Relaxed point defects in Ta4Nb2C5 (C2/m)

Each is one defect in a periodic cell, named by the atoms that it adds and removes. Nearby atoms may have rearranged, and its site needn't be the most stable one. Unless it was free, the lattice is the bulk crystal's, which may come from another functional.

One interstitial Cl atom (C30ClNb12Ta24), relaxed in r2SCAN with the lattice free:
67
Lattice="0 9.5001 0 6.4138 -4.7501 5.1886 3.6548 0 -10.3343" pbc="T T T"
C 3.69 3.196 -10.264
C 3.69 6.287 -10.264
Nb 4.658 4.742 -9.079
Ta 4.526 1.626 -9.04
Ta 4.526 7.857 -9.04
C 2.747 1.589 -7.75
C 5.5 3.142 -7.72
C 5.5 6.341 -7.72
C 2.747 7.894 -7.75
Ta 6.457 -1.66 -6.421
Nb 3.593 -0.008 -6.411
Ta 6.457 1.643 -6.421
Ta 3.69 3.073 -6.426
Ta 3.69 6.41 -6.426
Nb 6.164 4.742 -6.269
C 7.333 -3.144 -5.151
C 1.894 -0.008 -5.226
C 4.579 1.6 -5.151
C 7.333 3.128 -5.151
C 4.579 7.883 -5.151
C 7.337 -0.008 -5.132
C 4.503 4.742 -5.103
Nb 5.569 -0.008 -3.92
Ta 2.707 1.66 -3.903
Ta 5.429 3.073 -3.861
Nb 2.804 4.742 -3.917
Nb 8.327 4.742 -3.921
Ta 5.429 6.41 -3.861
Ta 2.707 7.823 -3.903
Ta 8.188 -1.651 -3.845
Ta 8.188 1.634 -3.845
C 6.405 -1.6 -2.57
C 6.405 1.584 -2.57
C 3.65 3.144 -2.579
C 3.65 6.339 -2.579
Ta 7.382 -3.09 -1.279
Ta 4.623 -1.651 -1.295
Ta 4.623 1.634 -1.295
Ta 1.871 3.107 -1.288
Ta 7.382 3.073 -1.279
Ta 1.871 6.376 -1.288
Nb 1.739 -0.008 -1.249
Nb 7.241 -0.008 -1.22
Nb 4.484 4.742 -1.218
C 2.707 1.537 -0.065
C 2.707 7.946 -0.065
C 5.477 -3.144 0.011
C 8.232 -1.617 0.011
C 5.473 -0.008 -0.008
C 8.232 1.6 0.011
C 5.477 3.128 0.011
C 2.77 4.742 0.037
Nb 6.646 4.742 1.129
Nb 3.727 -0.008 1.234
Ta 3.527 2.929 1.198
Ta 3.527 6.555 1.198
Ta 6.353 -1.66 1.282
Ta 6.353 1.643 1.282
C 7.311 -3.159 2.58
C 4.578 -1.607 2.597
C 4.578 1.59 2.597
C 7.311 3.142 2.58
Cl 4.578 4.742 2.597
Ta 5.629 -2.945 3.997
Nb 5.429 -0.008 3.96
Ta 5.629 2.929 3.997
C 6.386 4.742 5.157
